Relaxed crystal structures

Sc2AlN3 (P63/mmc), relaxed in r2SCAN:
{"group": "P6_3/mmc", "cell": {"a": 3.611, "c": 13.044}, "sites": [["Sc", "4f", "1/3", "2/3", 0.5873], ["Al", "2c", "1/3", "2/3", 0.25], ["N", "2d", "1/3", "2/3", 0.75], ["N", "4f", "1/3", "2/3", 0.0904]]}

Sc2AlN3 (P-3m1), relaxed in r2SCAN:
{"group": "P-3m1", "cell": {"a": 3.087, "c": 7.517}, "sites": [["Al", "1a", 0, 0, 0], ["N", "2d", "1/3", "2/3", 0.1499], ["Sc", "2d", "2/3", "1/3", 0.3247], ["N", "1b", 0, 0, 0.5]]}

Sc2AlN3 (Pnma), relaxed in r2SCAN:
{"group": "Pnma", "cell": {"a": 10.252, "b": 3.004, "c": 10.411}, "sites": [["Sc", "4c", 0.0446, 0.25, 0.2758], ["Sc", "4c", 0.268, 0.25, 0.0642], ["Al", "4c", 0.2212, 0.25, 0.7951], ["N", "4c", 0.2378, 0.25, 0.3967], ["N", "4c", 0.0939, 0.25, 0.6661], ["N", "4c", 0.3549, 0.25, 0.6672]]}

Sc2AlN3 (R3m), relaxed in r2SCAN:
{"group": "R3m", "cell": {"a": 3.174, "c": 23.479}, "sites": [["N", "3a", 0, 0, 0], ["Sc", "3a", 0, 0, 0.375], ["N", "3a", 0, 0, 0.7754], ["Sc", "3a", 0, 0, 0.154], ["N", "3a", 0, 0, 0.5556], ["Al", "3a", 0, 0, 0.9238]]}

Sc2AlN3 (P3m1), relaxed in r2SCAN:
{"group": "P3m1", "cell": {"a": 3.156, "c": 100.243}, "sites": [["N", "1a", 0, 0, 0], ["N", "1b", "1/3", "2/3", 0.025], ["N", "1c", "2/3", "1/3", 0.0508], ["N", "1a", 0, 0, 0.0767], ["N", "1b", "1/3", "2/3", 0.1027], ["N", "1c", "2/3", "1/3", 0.1286], ["N", "1a", 0, 0, 0.1546], ["N", "1b", "1/3", "2/3", 0.1806], ["N", "1c", "2/3", "1/3", 0.2066], ["N", "1a", 0, 0, 0.2326], ["N", "1b", "1/3", "2/3", 0.2586], ["N", "1c", "2/3", "1/3", 0.2845], ["N", "1a", 0, 0, 0.3105], ["N", "1b", "1/3", "2/3", 0.3365], ["N", "1c", "2/3", "1/3", 0.3625], ["N", "1a", 0, 0, 0.3885], ["N", "1b", "1/3", "2/3", 0.4145], ["N", "1c", "2/3", "1/3", 0.4405], ["N", "1a", 0, 0, 0.4665], ["N", "1b", "1/3", "2/3", 0.4924], ["N", "1c", "2/3", "1/3", 0.5184], ["N", "1a", 0, 0, 0.5444], ["N", "1b", "1/3", "2/3", 0.5704], ["N", "1c", "2/3", "1/3", 0.5964], ["N", "1a", 0, 0, 0.6225], ["N", "1b", "1/3", "2/3", 0.6489], ["N", "1c", "2/3", "1/3", 0.6772], ["N", "1b", "1/3", "2/3", 0.7026], ["N", "1c", "2/3", "1/3", 0.7273], ["N", "1b", "1/3", "2/3", 0.7521], ["N", "1c", "2/3", "1/3", 0.7769], ["N", "1b", "1/3", "2/3", 0.8017], ["N", "1c", "2/3", "1/3", 0.8265], ["N", "1b", "1/3", "2/3", 0.8512], ["N", "1c", "2/3", "1/3", 0.876], ["N", "1b", "1/3", "2/3", 0.9008], ["N", "1c", "2/3", "1/3", 0.9256], ["N", "1b", "1/3", "2/3", 0.9504], ["N", "1c", "2/3", "1/3", 0.9753], ["Sc", "1c", "2/3", "1/3", 0.0109], ["Sc", "1a", 0, 0, 0.0373], ["Sc", "1b", "1/3", "2/3", 0.0634], ["Sc", "1c", "2/3", "1/3", 0.0894], ["Sc", "1a", 0, 0, 0.1154], ["Sc", "1b", "1/3", "2/3", 0.1414], ["Sc", "1c", "2/3", "1/3", 0.1674], ["Sc", "1a", 0, 0, 0.1934], ["Sc", "1b", "1/3", "2/3", 0.2194], ["Sc", "1c", "2/3", "1/3", 0.2454], ["Sc", "1a", 0, 0, 0.2714], ["Sc", "1b", "1/3", "2/3", 0.2974], ["Sc", "1c", "2/3", "1/3", 0.3234], ["Sc", "1a", 0, 0, 0.3494], ["Sc", "1b", "1/3", "2/3", 0.3753], ["Sc", "1c", "2/3", "1/3", 0.4013], ["Sc", "1a", 0, 0, 0.4273], ["Sc", "1b", "1/3", "2/3", 0.4533], ["Sc", "1c", "2/3", "1/3", 0.4793], ["Sc", "1a", 0, 0, 0.5053], ["Sc", "1b", "1/3", "2/3", 0.5312], ["Sc", "1c", "2/3", "1/3", 0.5572], ["Sc", "1a", 0, 0, 0.5832], ["Sc", "1b", "1/3", "2/3", 0.6091], ["Sc", "1c", "2/3", "1/3", 0.6348], ["Sc", "1a", 0, 0, 0.6602], ["Al", "1b", "1/3", "2/3", 0.6839], ["Al", "1c", "2/3", "1/3", 0.7086], ["Al", "1b", "1/3", "2/3", 0.7334], ["Al", "1c", "2/3", "1/3", 0.7581], ["Al", "1b", "1/3", "2/3", 0.7829], ["Al", "1c", "2/3", "1/3", 0.8077], ["Al", "1b", "1/3", "2/3", 0.8325], ["Al", "1c", "2/3", "1/3", 0.8573], ["Al", "1b", "1/3", "2/3", 0.882], ["Al", "1c", "2/3", "1/3", 0.9068], ["Al", "1b", "1/3", "2/3", 0.9316], ["Al", "1c", "2/3", "1/3", 0.9564], ["Al", "1a", 0, 0, 0.9814]]}

Sc2AlN3 (Pmn21), relaxed in r2SCAN:
{"group": "Pmn2_1", "cell": {"a": 3.141, "b": 28.446, "c": 4.512}, "sites": [["N", "2a", 0, 0.0268, 0.0086], ["Al", "2a", 0, -0.0266, 0.7546], ["N", "2a", 0, -0.0803, 0.0112], ["Al", "2a", 0, 0.0811, 0.7565], ["N", "2a", 0, 0.1342, 0], ["Al", "2a", 0, -0.1324, 0.7595], ["Sc", "2a", 0, -0.194, 0.3383], ["N", "2a", 0, -0.1949, 0.8825], ["Sc", "2a", 0, 0.2468, 0.354], ["N", "2a", 0, 0.2472, 0.8615], ["Sc", "2a", 0, -0.3046, 0.3575], ["N", "2a", 0, -0.3045, 0.8605], ["Sc", "2a", 0, 0.3597, 0.3589], ["N", "2a", 0, 0.3596, 0.8597], ["Sc", "2a", 0, -0.4162, 0.3592], ["N", "2a", 0, -0.4163, 0.8595], ["Sc", "2a", 0, 0.4718, 0.3593], ["N", "2a", 0, 0.4718, 0.8595]]}

Sc2AlN3 (Imm2), relaxed in r2SCAN:
{"group": "Imm2", "cell": {"a": 3.145, "b": 123.059, "c": 4.486}, "sites": [["N", "2a", 0, 0, 0.008], ["Al", "2b", 0, 0.5, 0.7549], ["N", "4d", 0, 0.4876, 0.008], ["Al", "4d", 0, 0.0124, 0.755], ["N", "4d", 0, 0.0249, 0.008], ["Al", "4d", 0, 0.4751, 0.7549], ["N", "4d", 0, 0.4627, 0.0081], ["Al", "4d", 0, 0.0373, 0.755], ["N", "4d", 0, 0.0497, 0.0081], ["Al", "4d", 0, 0.4503, 0.7541], ["N", "4d", 0, 0.4379, 0.0108], ["Al", "4d", 0, 0.0623, 0.7562], ["N", "4d", 0, 0.0746, -0.0007], ["Al", "4d", 0, 0.4258, 0.7594], ["Sc", "4d", 0, 0.4115, 0.3391], ["N", "4d", 0, 0.4113, 0.8807], ["Sc", "4d", 0, 0.1007, 0.3542], ["N", "4d", 0, 0.1008, 0.8608], ["Sc", "4d", 0, 0.386, 0.3573], ["N", "4d", 0, 0.386, 0.86], ["Sc", "4d", 0, 0.1268, 0.3586], ["N", "4d", 0, 0.1268, 0.8593], ["Sc", "4d", 0, 0.3601, 0.3589], ["N", "4d", 0, 0.3601, 0.8592], ["Sc", "4d", 0, 0.1528, 0.3591], ["N", "4d", 0, 0.1528, 0.8592], ["Sc", "4d", 0, 0.3342, 0.3591], ["N", "4d", 0, 0.3342, 0.8591], ["Sc", "4d", 0, 0.1787, 0.3591], ["N", "4d", 0, 0.1787, 0.8591], ["Sc", "4d", 0, 0.3083, 0.3591], ["N", "4d", 0, 0.3083, 0.8591], ["Sc", "4d", 0, 0.2046, 0.3591], ["N", "4d", 0, 0.2046, 0.8591], ["Sc", "4d", 0, 0.2824, 0.3591], ["N", "4d", 0, 0.2824, 0.8591], ["Sc", "4d", 0, 0.2306, 0.3591], ["N", "4d", 0, 0.2306, 0.8591], ["Sc", "4d", 0, 0.2565, 0.3591], ["N", "4d", 0, 0.2565, 0.8591]]}

Sc2AlN3 (Cmc21), relaxed in r2SCAN:
{"group": "Cmc2_1", "cell": {"a": 3.143, "b": 109.516, "c": 4.58}, "sites": [["Al", "4a", 0, 0.0084, 0.0016], ["N", "4a", 0, 0.0083, 0.4101], ["Al", "4a", 0, 0.5169, 0.5013], ["N", "4a", 0, 0.5168, 0.91], ["Al", "4a", 0, 0.5335, 0.0021], ["N", "4a", 0, 0.5335, 0.4101], ["Al", "4a", 0, 0.0422, 0.5], ["N", "4a", 0, 0.042, 0.9093], ["Al", "4a", 0, 0.0585, 0.0027], ["N", "4a", 0, 0.0588, 0.4123], ["Al", "4a", 0, 0.5691, 0.4858], ["N", "4a", 0, 0.5685, 0.9187], ["Sc", "4a", 0, 0.0838, 0.9521], ["N", "4a", 0, 0.0836, 0.4535], ["Sc", "4a", 0, 0.5976, 0.4519], ["N", "4a", 0, 0.5977, 0.9524], ["Sc", "4a", 0, 0.1125, 0.952], ["N", "4a", 0, 0.1124, 0.4519], ["Sc", "4a", 0, 0.6268, 0.4519], ["N", "4a", 0, 0.6268, 0.9519], ["Sc", "4a", 0, 0.1414, 0.9519], ["N", "4a", 0, 0.1414, 0.4518], ["Sc", "4a", 0, 0.6558, 0.4518], ["N", "4a", 0, 0.6558, 0.9518], ["Sc", "4a", 0, 0.1703, 0.9518], ["N", "4a", 0, 0.1703, 0.4517], ["Sc", "4a", 0, 0.6848, 0.4518], ["N", "4a", 0, 0.6848, 0.9517], ["Sc", "4a", 0, 0.1993, 0.9518], ["N", "4a", 0, 0.1993, 0.4517], ["Sc", "4a", 0, 0.7138, 0.4518], ["N", "4a", 0, 0.7138, 0.9517], ["Sc", "4a", 0, 0.2283, 0.9518], ["N", "4a", 0, 0.2283, 0.4517], ["Sc", "4a", 0, 0.7428, 0.4518], ["N", "4a", 0, 0.7427, 0.9518]]}

Sc2AlN3 (P3m1), no spin, relaxed in r2SCAN:
{"group": "P3m1", "cell": {"a": 3.157, "c": 46.427}, "sites": [["N", "1a", 0, 0, 0], ["N", "1b", "1/3", "2/3", 0.054], ["N", "1c", "2/3", "1/3", 0.1096], ["N", "1a", 0, 0, 0.1656], ["N", "1b", "1/3", "2/3", 0.2216], ["N", "1c", "2/3", "1/3", 0.2777], ["N", "1a", 0, 0, 0.3338], ["N", "1b", "1/3", "2/3", 0.39], ["N", "1c", "2/3", "1/3", 0.4461], ["N", "1a", 0, 0, 0.5022], ["N", "1b", "1/3", "2/3", 0.5585], ["N", "1c", "2/3", "1/3", 0.6154], ["N", "1a", 0, 0, 0.6756], ["N", "1c", "2/3", "1/3", 0.7309], ["N", "1a", 0, 0, 0.7847], ["N", "1c", "2/3", "1/3", 0.8386], ["N", "1a", 0, 0, 0.8925], ["N", "1c", "2/3", "1/3", 0.9464], ["Sc", "1c", "2/3", "1/3", 0.0225], ["Sc", "1a", 0, 0, 0.08], ["Sc", "1b", "1/3", "2/3", 0.1363], ["Sc", "1c", "2/3", "1/3", 0.1925], ["Sc", "1a", 0, 0, 0.2486], ["Sc", "1b", "1/3", "2/3", 0.3047], ["Sc", "1c", "2/3", "1/3", 0.3608], ["Sc", "1a", 0, 0, 0.4169], ["Sc", "1b", "1/3", "2/3", 0.473], ["Sc", "1c", "2/3", "1/3", 0.529], ["Sc", "1a", 0, 0, 0.5847], ["Sc", "1b", "1/3", "2/3", 0.6397], ["Al", "1c", "2/3", "1/3", 0.6911], ["Al", "1a", 0, 0, 0.7448], ["Al", "1c", "2/3", "1/3", 0.7987], ["Al", "1a", 0, 0, 0.8525], ["Al", "1c", "2/3", "1/3", 0.9064], ["Al", "1a", 0, 0, 0.9603]]}

Sc2AlN3 (Pmn21), relaxed in r2SCAN:
{"group": "Pmn2_1", "cell": {"a": 3.165, "b": 36.475, "c": 4.599}, "sites": [["Sc", "2a", 0, 0.0216, -0.0001], ["Sc", "2a", 0, 0.1083, 0], ["Sc", "2a", 0, 0.195, 0.0001], ["Sc", "2a", 0, 0.2813, 0.0023], ["Sc", "2a", 0, 0.6729, 0.0103], ["Sc", "2a", 0, 0.7608, 0.0005], ["Sc", "2a", 0, 0.8479, 0], ["Sc", "2a", 0, 0.9348, 0], ["Al", "2a", 0, 0.3612, 0.048], ["Al", "2a", 0, 0.4122, 0.5485], ["Al", "2a", 0, 0.5123, 0.0505], ["Al", "2a", 0, 0.5631, 0.5513], ["N", "2a", 0, 0.0215, 0.4998], ["N", "2a", 0, 0.1082, 0.4998], ["N", "2a", 0, 0.1947, 0.4998], ["N", "2a", 0, 0.2807, 0.4989], ["N", "2a", 0, 0.3632, 0.4579], ["N", "2a", 0, 0.4112, 0.957], ["N", "2a", 0, 0.513, 0.4577], ["N", "2a", 0, 0.5622, 0.9577], ["N", "2a", 0, 0.6711, 0.4928], ["N", "2a", 0, 0.7604, 0.4998], ["N", "2a", 0, 0.8477, 0.4999], ["N", "2a", 0, 0.9347, 0.4998]]}

Sc2AlN3 (Pmn21), no spin, relaxed in r2SCAN:
{"group": "Pmn2_1", "cell": {"a": 3.165, "b": 54.625, "c": 4.602}, "sites": [["Sc", "2a", 0, 0.0145, 0], ["Sc", "2a", 0, -0.0435, 0], ["Sc", "2a", 0, 0.0724, 0], ["Sc", "2a", 0, -0.1015, 0], ["Sc", "2a", 0, 0.1304, 0], ["Sc", "2a", 0, -0.1595, 0], ["Sc", "2a", 0, 0.1883, 0], ["Sc", "2a", 0, -0.2175, 0.0001], ["Sc", "2a", 0, 0.2461, 0.0003], ["Sc", "2a", 0, -0.2756, 0.0008], ["Sc", "2a", 0, 0.3038, 0.0027], ["Sc", "2a", 0, -0.3343, 0.0105], ["N", "2a", 0, 0.0145, 0.5], ["N", "2a", 0, -0.0435, 0.5], ["N", "2a", 0, 0.0724, 0.5], ["N", "2a", 0, -0.1015, 0.5], ["N", "2a", 0, 0.1303, 0.5], ["N", "2a", 0, -0.1595, 0.5], ["N", "2a", 0, 0.1882, 0.5], ["N", "2a", 0, -0.2176, 0.4999], ["N", "2a", 0, 0.246, 0.4999], ["N", "2a", 0, -0.2759, 0.4996], ["N", "2a", 0, 0.3034, 0.4986], ["N", "2a", 0, -0.3356, 0.4928], ["Al", "2a", 0, 0.3571, 0.0482], ["Al", "2a", 0, 0.3911, 0.5486], ["Al", "2a", 0, -0.4076, 0.5513], ["Al", "2a", 0, -0.4415, 0.0504], ["Al", "2a", 0, 0.458, 0.0507], ["Al", "2a", 0, 0.4917, 0.5506], ["N", "2a", 0, 0.3584, 0.4577], ["N", "2a", 0, 0.3905, 0.9568], ["N", "2a", 0, -0.4081, 0.9575], ["N", "2a", 0, -0.4412, 0.4574], ["N", "2a", 0, 0.4582, 0.4575], ["N", "2a", 0, 0.4915, 0.9574]]}
